Relaxed structures from a DFT study of interstitial Al at the Frank partial of vacancy type in Si (Fd-3m)

They can include metastable forms and reference structures, such as a clean host or a free molecule. Learned potentials proposed many of the starting structures, and made any amorphous part.

The defect in the dipole's cell (AlSi616, charge +1), relaxed in r2SCAN:
617
Lattice="21.269 -20.057 -2.2998 19.0102 20.057 1.6686 0 0 15.3992" pbc="T T T"
Si 31.868 -7.055 -0.564
Si 34.042 -6.044 -0.594
Si 34.057 -3.648 -0.622
Si 29.687 -3.189 -0.635
Si 36.29 -2.786 -0.626
Si 22.996 -13.393 -0.361
Si 23.02 -11.045 -0.364
Si 29.716 -10.595 -0.447
Si 25.247 -10.184 -0.392
Si 25.266 -7.833 -0.391
Si 20.733 -7.303 -0.356
Si 27.451 -6.855 -0.43
Si 27.554 -4.47 -0.421
Si 22.921 -4.224 -0.357
Si 18.59 -1.136 -0.361
Si 18.444 -17.278 -0.342
Si 20.716 -16.526 -0.348
Si 20.742 -14.178 -0.342
Si 16.189 -13.322 -0.305
Si 16.199 -10.96 -0.296
Si 18.481 -10.343 -0.329
Si 18.493 -8.025 -0.335
Si 14.018 -6.883 -0.294
Si 20.72 -4.997 -0.348
Si 14.034 -4.549 -0.328
Si 16.34 -4.171 -0.341
Si 22.72 -1.948 -0.273
Si 11.761 -9.716 -0.197
Si 11.729 -7.328 -0.165
Si 24.818 -1.103 -0.191
Si 7.361 -6.054 -0.087
Si 24.843 1.165 -0.129
Si 7.394 -3.636 -0.044
Si 9.663 -2.887 -0.048
Al 27.606 -1.738 -0.041
Si 2.824 -0.381 0.041
Si 27.125 1.369 0.028
Si 7.314 0.439 0.129
Si 9.549 -0.348 0.241
Si 30.763 0.358 1.085
Si 32.992 -0.427 1.202
Si 30.767 -3.908 1.333
Si 32.933 -2.864 1.306
Si 13.175 -1.368 1.278
Si 39.708 -0.38 1.3
Si 37.461 0.396 1.275
Si 30.727 -6.331 1.362
Si 15.453 -1.138 1.437
Si 30.628 2.911 1.358
Si 32.897 3.658 1.362
Si 32.924 6.077 1.404
Si 26.372 -13.259 1.538
Si 26.398 -10.884 1.527
Si 28.578 -9.884 1.486
Si 28.615 -7.496 1.482
Si 24.115 -7.154 1.542
Si 26.298 -3.861 1.537
Si 15.428 1.127 1.533
Si 28.556 7.353 1.482
Si 28.523 9.741 1.515
Si 21.866 -17.288 1.574
Si 24.124 -16.49 1.568
Si 17.322 -14.124 1.612
Si 24.144 -14.128 1.561
Si 19.598 -13.425 1.588
Si 19.621 -11.087 1.591
Si 21.875 -10.322 1.565
Si 15.109 -10.097 1.637
Si 21.888 -7.99 1.566
Si 15.105 -7.752 1.626
Si 17.395 -7.244 1.593
Si 17.414 -4.947 1.585
Si 24.11 -4.827 1.554
Si 19.633 -4.228 1.582
Si 12.966 -3.656 1.595
Si 19.593 -1.923 1.578
Si 21.732 -1.145 1.648
Si 17.535 1.95 1.609
Si 26.248 4.568 1.649
Si 26.268 6.904 1.609
Si 21.802 10.359 1.648
Si 24.083 10.98 1.614
Si 24.097 13.341 1.622
Si 12.836 -10.648 1.709
Si 21.703 1.154 1.685
Si 17.356 4.229 1.681
Si 23.945 4.188 1.666
Si 12.774 4.423 1.739
Si 19.556 5.007 1.672
Si 19.547 7.314 1.677
Si 14.992 7.809 1.714
Si 21.786 8.04 1.656
Si 15.025 10.168 1.713
Si 17.253 11.043 1.685
Si 17.284 13.396 1.68
Si 19.539 14.187 1.66
Si 19.569 16.537 1.666
Si 21.842 17.292 1.659
Si 8.415 -6.999 1.822
Si 10.659 -6.371 1.785
Si 10.662 -3.952 1.835
Si 25.931 -1.565 1.843
Si 23.85 1.915 1.789
Si 12.803 6.801 1.753
Si 10.567 10.597 1.764
Si 3.981 -3.552 1.908
Si 6.251 -2.803 1.897
Si 3.998 2.8 1.943
Si 10.693 3.147 1.933
Si 6.233 3.66 1.934
Si 6.243 6.055 1.909
Si 8.42 7.057 1.877
Si 6.199 -0.389 2.028
Si 27.635 0.118 2.044
Si 3.962 0.407 1.978
Si 10.567 0.681 2.223
Si 29.696 -0.673 2.929
Si 12.604 -0.119 3.146
Si 34.1 0.408 3.147
Si 34.06 -3.653 3.235
Si 29.589 -3.142 3.224
Si 36.292 -2.788 3.225
Si 36.332 -0.394 3.192
Si 31.865 -7.054 3.291
Si 34.042 -6.048 3.258
Si 34.038 2.821 3.271
Si 36.307 3.569 3.259
Si 29.625 3.972 3.328
Si 31.87 7.02 3.345
Si 29.717 -10.597 3.404
Si 27.474 -6.79 3.412
Si 27.512 -4.409 3.434
Si 16.444 -1.902 3.384
Si 29.627 6.393 3.379
Si 18.446 -17.276 3.508
Si 20.719 -16.523 3.501
Si 20.745 -14.173 3.508
Si 23.001 -13.384 3.489
Si 16.188 -13.323 3.545
Si 23.029 -11.032 3.485
Si 18.48 -10.344 3.521
Si 25.258 -10.161 3.456
Si 18.493 -8.025 3.516
Si 25.288 -7.801 3.458
Si 20.732 -7.302 3.497
Si 20.725 -4.996 3.502
Si 14.034 -4.549 3.522
Si 16.339 -4.171 3.509
Si 22.929 -4.224 3.496
Si 18.584 -1.135 3.493
Si 18.543 1.164 3.536
Si 14.22 1.584 3.453
Si 25.177 7.771 3.541
Si 25.174 10.116 3.529
Si 27.447 10.67 3.457
Si 16.199 -10.961 3.554
Si 14.018 -6.883 3.556
Si 22.698 -1.95 3.585
Si 20.685 1.938 3.6
Si 27.319 3.688 3.577
Si 13.973 3.87 3.64
Si 20.649 4.244 3.594
Si 16.161 4.821 3.616
Si 22.865 4.964 3.59
Si 16.159 7.149 3.631
Si 22.888 7.262 3.577
Si 18.385 7.996 3.606
Si 18.404 10.329 3.605
Si 13.884 10.888 3.643
Si 20.658 11.099 3.578
Si 13.912 13.265 3.629
Si 20.685 13.438 3.58
Si 16.14 14.138 3.607
Si 22.962 14.141 3.555
Si 16.163 16.501 3.599
Si 18.42 17.3 3.593
Si 11.761 -9.716 3.652
Si 11.729 -7.328 3.685
Si 11.667 7.495 3.69
Si 11.705 9.885 3.684
Si 7.361 -6.054 3.763
Si 7.395 -3.636 3.805
Si 9.664 -2.886 3.802
Si 24.776 -1.092 3.78
Si 24.834 1.173 3.751
Si 9.562 6.325 3.801
Si 2.824 -0.382 3.89
Si 0.577 0.392 3.865
Si 27.112 1.402 3.918
Si 7.368 2.876 3.863
Si 9.549 3.894 3.851
Si 7.314 0.439 3.979
Si 9.549 -0.348 4.091
Si 30.732 0.365 4.914
Si 32.969 -0.427 5.033
Si 13.175 -1.367 5.13
Si 37.468 0.396 5.128
Si 30.722 -6.315 5.213
Si 30.737 -3.884 5.161
Si 32.918 -2.864 5.151
Si 39.712 -0.38 5.152
Si 30.623 2.906 5.21
Si 32.892 3.655 5.211
Si 28.578 -9.874 5.332
Si 28.615 -7.482 5.325
Si 15.453 -1.138 5.29
Si 32.923 6.074 5.253
Si 28.555 7.352 5.33
Si 21.868 -17.286 5.423
Si 24.125 -16.488 5.417
Si 24.146 -14.125 5.41
Si 19.6 -13.423 5.437
Si 26.373 -13.255 5.387
Si 19.625 -11.084 5.44
Si 26.4 -10.878 5.375
Si 21.879 -10.316 5.415
Si 21.896 -7.984 5.415
Si 17.394 -7.244 5.443
Si 24.123 -7.139 5.391
Si 17.415 -4.947 5.434
Si 24.124 -4.811 5.411
Si 19.633 -4.229 5.432
Si 26.313 -3.861 5.387
Si 12.966 -3.656 5.446
Si 19.581 -1.923 5.435
Si 15.429 1.127 5.382
Si 28.524 9.74 5.363
Si 17.323 -14.124 5.461
Si 15.11 -10.096 5.487
Si 15.105 -7.752 5.476
Si 21.717 -1.148 5.507
Si 21.691 1.153 5.536
Si 17.537 1.95 5.457
Si 17.356 4.229 5.531
Si 23.942 4.201 5.52
Si 26.247 4.577 5.501
Si 19.556 5.007 5.523
Si 26.266 6.91 5.463
Si 19.547 7.313 5.526
Si 21.786 8.04 5.505
Si 21.802 10.359 5.498
Si 17.253 11.043 5.534
Si 24.083 10.98 5.462
Si 24.097 13.342 5.471
Si 17.284 13.395 5.529
Si 19.539 14.187 5.51
Si 19.569 16.537 5.516
Si 21.842 17.291 5.508
Si 12.836 -10.647 5.559
Si 10.659 -6.37 5.635
Si 26.079 -1.578 5.619
Si 23.827 1.934 5.649
Si 12.774 4.423 5.589
Si 12.803 6.801 5.603
Si 14.992 7.809 5.563
Si 15.025 10.169 5.563
Si 10.567 10.598 5.615
Si 8.415 -6.997 5.671
Si 10.662 -3.951 5.685
Si 6.251 -2.803 5.747
Si 8.421 7.056 5.728
Si 3.982 -3.553 5.758
Si 3.962 0.407 5.828
Si 3.999 2.8 5.793
Si 10.693 3.148 5.783
Si 6.233 3.66 5.785
Si 6.243 6.054 5.76
Si 6.199 -0.389 5.878
Si 27.687 0.136 5.884
Si 10.566 0.682 6.073
Si 29.726 -0.666 6.787
Si 36.324 -0.393 7.036
Si 12.603 -0.118 6.996
Si 34.087 0.406 6.985
Si 31.863 -7.048 7.139
Si 34.041 -6.045 7.107
Si 34.054 -3.65 7.08
Si 29.595 -3.134 7.081
Si 36.288 -2.787 7.073
Si 34.036 2.82 7.117
Si 36.307 3.569 7.107
Si 16.443 -1.902 7.239
Si 29.625 3.976 7.176
Si 29.626 6.396 7.229
Si 31.87 7.022 7.194
Si 23.002 -13.383 7.338
Si 23.031 -11.031 7.335
Si 29.715 -10.589 7.252
Si 25.259 -10.158 7.306
Si 25.292 -7.799 7.307
Si 20.735 -7.299 7.345
Si 27.483 -6.792 7.266
Si 27.519 -4.415 7.283
Si 22.928 -4.217 7.345
Si 14.221 1.584 7.302
Si 27.447 10.672 7.305
Si 18.447 -17.275 7.356
Si 20.719 -16.522 7.35
Si 20.746 -14.172 7.357
Si 16.19 -13.321 7.394
Si 16.201 -10.959 7.404
Si 18.483 -10.341 7.37
Si 18.496 -8.023 7.364
Si 14.018 -6.882 7.406
Si 20.728 -4.993 7.352
Si 14.035 -4.548 7.372
Si 16.341 -4.172 7.36
Si 22.746 -1.939 7.423
Si 18.583 -1.136 7.352
Si 18.536 1.164 7.389
Si 27.322 3.684 7.423
Si 20.648 4.243 7.445
Si 22.863 4.97 7.443
Si 22.886 7.267 7.43
Si 25.174 7.779 7.391
Si 25.173 10.121 7.38
Si 20.658 11.099 7.428
Si 20.685 13.437 7.43
Si 22.962 14.14 7.405
Si 18.421 17.3 7.444
Si 11.761 -9.714 7.501
Si 11.729 -7.327 7.534
Si 24.849 -1.108 7.514
Si 20.678 1.937 7.452
Si 13.973 3.869 7.489
Si 16.161 4.822 7.465
Si 16.159 7.149 7.48
Si 11.668 7.495 7.54
Si 18.385 7.996 7.456
Si 11.705 9.885 7.535
Si 18.405 10.329 7.454
Si 13.884 10.887 7.494
Si 13.912 13.264 7.481
Si 16.14 14.137 7.458
Si 16.164 16.5 7.45
Si 7.361 -6.054 7.613
Si 24.832 1.158 7.588
Si 7.394 -3.636 7.655
Si 9.663 -2.886 7.652
Si 2.826 -0.382 7.741
Si 0.58 0.393 7.716
Si 27.108 1.396 7.738
Si 7.368 2.876 7.713
Si 9.549 3.894 7.701
Si 9.562 6.326 7.652
Si 7.314 0.439 7.829
Si 9.549 -0.348 7.941
Si 30.746 0.372 8.763
Si 32.977 -0.423 8.885
Si 30.743 -3.882 9.011
Si 32.922 -2.86 9.001
Si 13.171 -1.367 8.98
Si 39.71 -0.379 8.999
Si 37.464 0.397 8.973
Si 30.724 -6.315 9.066
Si 15.448 -1.138 9.141
Si 30.627 2.913 9.056
Si 32.896 3.659 9.058
Si 32.926 6.078 9.102
Si 26.373 -13.254 9.237
Si 26.4 -10.877 9.225
Si 28.578 -9.874 9.185
Si 28.617 -7.482 9.18
Si 24.125 -7.138 9.239
Si 26.316 -3.861 9.232
Si 15.426 1.127 9.233
Si 28.554 7.359 9.176
Si 28.523 9.745 9.212
Si 21.867 -17.286 9.273
Si 24.125 -16.488 9.267
Si 17.325 -14.121 9.31
Si 24.146 -14.125 9.26
Si 19.602 -13.421 9.287
Si 19.626 -11.083 9.29
Si 21.88 -10.315 9.264
Si 15.112 -10.094 9.336
Si 21.898 -7.983 9.264
Si 15.107 -7.75 9.325
Si 17.396 -7.242 9.292
Si 17.419 -4.945 9.285
Si 24.127 -4.811 9.257
Si 19.638 -4.228 9.282
Si 12.965 -3.656 9.295
Si 19.607 -1.922 9.28
Si 21.751 -1.15 9.347
Si 17.533 1.951 9.309
Si 26.246 4.583 9.34
Si 26.265 6.914 9.309
Si 21.801 10.361 9.349
Si 24.082 10.98 9.314
Si 24.097 13.342 9.323
Si 12.838 -10.643 9.408
Si 26.088 -1.573 9.417
Si 21.689 1.15 9.386
Si 17.355 4.23 9.381
Si 23.944 4.194 9.366
Si 12.774 4.422 9.438
Si 19.555 5.008 9.372
Si 19.547 7.314 9.377
Si 14.993 7.808 9.413
Si 21.784 8.043 9.357
Si 15.025 10.168 9.413
Si 17.253 11.043 9.384
Si 17.284 13.395 9.38
Si 19.54 14.186 9.36
Si 19.571 16.537 9.365
Si 21.843 17.291 9.358
Si 8.414 -6.998 9.521
Si 10.658 -6.371 9.485
Si 10.661 -3.952 9.535
Si 23.826 1.924 9.485
Si 12.804 6.8 9.452
Si 10.567 10.603 9.464
Si 3.981 -3.552 9.608
Si 6.251 -2.803 9.598
Si 3.999 2.801 9.642
Si 10.693 3.147 9.632
Si 6.234 3.662 9.634
Si 6.243 6.057 9.609
Si 8.42 7.061 9.576
Si 6.199 -0.39 9.728
Si 27.695 0.138 9.703
Si 3.963 0.408 9.678
Si 10.565 0.682 9.923
Si 29.729 -0.651 10.632
Si 12.601 -0.117 10.847
Si 34.095 0.411 10.833
Si 34.063 -3.647 10.926
Si 29.602 -3.127 10.929
Si 36.295 -2.786 10.921
Si 36.329 -0.393 10.887
Si 31.867 -7.059 10.984
Si 34.042 -6.045 10.958
Si 34.041 2.826 10.965
Si 36.31 3.572 10.956
Si 29.627 3.994 11.015
Si 31.873 7.027 11.042
Si 29.716 -10.595 11.102
Si 27.478 -6.786 11.119
Si 27.522 -4.404 11.132
Si 16.448 -1.902 11.084
Si 29.627 6.408 11.074
Si 18.446 -17.275 11.207
Si 20.719 -16.522 11.201
Si 20.746 -14.172 11.207
Si 23.001 -13.383 11.188
Si 16.195 -13.314 11.244
Si 23.03 -11.031 11.184
Si 18.485 -10.339 11.22
Si 25.259 -10.158 11.156
Si 18.498 -8.021 11.214
Si 25.291 -7.798 11.157
Si 20.737 -7.298 11.193
Si 20.733 -4.992 11.204
Si 14.033 -4.549 11.221
Si 16.339 -4.171 11.208
Si 22.939 -4.221 11.196
Si 18.589 -1.136 11.191
Si 18.536 1.164 11.238
Si 14.219 1.584 11.154
Si 25.176 7.773 11.243
Si 25.174 10.118 11.231
Si 27.446 10.671 11.156
Si 16.204 -10.954 11.253
Si 14.018 -6.883 11.256
Si 22.762 -1.942 11.277
Si 24.868 -1.103 11.315
Si 20.677 1.938 11.3
Si 27.322 3.703 11.264
Si 13.973 3.87 11.34
Si 20.648 4.244 11.294
Si 16.161 4.822 11.316
Si 22.865 4.966 11.289
Si 16.159 7.149 11.331
Si 22.887 7.264 11.278
Si 18.385 7.996 11.306
Si 18.404 10.329 11.305
Si 13.884 10.888 11.343
Si 20.658 11.1 11.28
Si 13.912 13.266 11.33
Si 20.685 13.438 11.281
Si 16.139 14.138 11.307
Si 22.962 14.141 11.256
Si 16.165 16.501 11.296
Si 18.422 17.301 11.291
Si 11.761 -9.716 11.351
Si 11.728 -7.328 11.384
Si 24.822 1.16 11.432
Si 11.668 7.494 11.388
Si 11.706 9.883 11.381
Si 7.361 -6.054 11.463
Si 7.394 -3.636 11.505
Si 9.663 -2.887 11.502
Si 27.094 1.416 11.532
Si 9.549 3.895 11.55
Si 9.561 6.326 11.499
Si 2.823 -0.381 11.59
Si 0.577 0.394 11.565
Si 7.368 2.876 11.562
Si 7.314 0.439 11.679
Si 9.549 -0.348 11.791
Si 30.764 0.45 12.57
Si 32.977 -0.412 12.731
Si 30.78 -3.914 12.822
Si 32.935 -2.852 12.844
Si 13.175 -1.368 12.829
Si 37.463 0.398 12.825
Si 30.723 -6.341 12.909
Si 39.709 -0.379 12.851
Si 30.641 2.956 12.895
Si 32.91 3.676 12.907
Si 28.576 -9.884 13.034
Si 28.612 -7.496 13.025
Si 15.453 -1.138 12.987
Si 32.932 6.089 12.952
Si 28.555 7.354 13.028
Si 21.866 -17.288 13.123
Si 24.124 -16.49 13.117
Si 24.144 -14.128 13.11
Si 19.6 -13.423 13.137
Si 26.371 -13.259 13.086
Si 19.624 -11.084 13.139
Si 26.396 -10.884 13.075
Si 21.878 -10.318 13.114
Si 21.894 -7.985 13.114
Si 17.395 -7.244 13.141
Si 24.122 -7.145 13.091
Si 17.415 -4.946 13.133
Si 24.128 -4.816 13.116
Si 19.633 -4.228 13.128
Si 26.326 -3.869 13.095
Si 12.965 -3.656 13.145
Si 19.602 -1.923 13.124
Si 15.428 1.127 13.083
Si 28.522 9.742 13.063
Si 17.324 -14.122 13.161
Si 15.11 -10.097 13.186
Si 15.105 -7.752 13.175
Si 21.745 -1.147 13.188
Si 21.687 1.153 13.235
Si 17.535 1.95 13.16
Si 17.356 4.229 13.231
Si 23.945 4.193 13.214
Si 26.25 4.569 13.199
Si 19.555 5.007 13.222
Si 26.267 6.906 13.163
Si 19.547 7.314 13.227
Si 21.786 8.04 13.207
Si 21.802 10.359 13.199
Si 17.253 11.044 13.234
Si 24.083 10.98 13.164
Si 24.097 13.342 13.172
Si 17.284 13.396 13.229
Si 19.539 14.187 13.21
Si 19.569 16.538 13.215
Si 21.841 17.292 13.208
Si 12.836 -10.647 13.259
Si 10.659 -6.371 13.335
Si 26.059 -1.559 13.282
Si 23.827 1.922 13.333
Si 12.774 4.423 13.289
Si 12.803 6.801 13.302
Si 14.992 7.809 13.263
Si 15.025 10.169 13.263
Si 10.57 10.595 13.312
Si 8.415 -6.999 13.371
Si 10.662 -3.952 13.385
Si 6.25 -2.803 13.447
Si 8.42 7.057 13.426
Si 3.981 -3.552 13.458
Si 27.753 0.183 13.518
Si 3.962 0.407 13.527
Si 3.998 2.8 13.492
Si 10.693 3.148 13.482
Si 6.233 3.661 13.483
Si 6.243 6.055 13.458
Si 6.198 -0.389 13.578
Si 10.566 0.682 13.772
Si 29.851 -0.657 14.445
Si 36.322 -0.392 14.737
Si 12.603 -0.118 14.696
Si 34.086 0.411 14.689
Si 34.038 2.826 14.818
Si 36.308 3.571 14.807
Si 16.448 -1.902 14.932
Si 29.627 3.976 14.877
Si 29.623 6.398 14.929
Si 31.871 7.021 14.894
Si 14.219 1.584 15.003
Si 27.447 10.67 15.007
Si 18.54 1.164 15.089
Si 27.325 3.677 15.126
Si 20.649 4.243 15.143
Si 22.867 4.962 15.14
Si 22.888 7.261 15.128
Si 25.176 7.774 15.092
Si 25.174 10.118 15.08
Si 20.658 11.099 15.128
Si 20.685 13.438 15.13
Si 22.962 14.141 15.105
Si 16.164 16.501 15.148
Si 18.42 17.301 15.143
Si 20.682 1.937 15.153
Si 13.973 3.87 15.189
Si 16.161 4.822 15.165
Si 16.159 7.149 15.18
Si 11.668 7.494 15.239
Si 18.385 7.997 15.156
Si 11.706 9.883 15.232
Si 18.404 10.329 15.154
Si 13.884 10.888 15.193
Si 13.913 13.265 15.179
Si 16.14 14.138 15.157
Si 9.561 6.325 15.35
Si 0.578 0.393 15.415
Si 7.368 2.876 15.412
Si 9.549 3.894 15.4
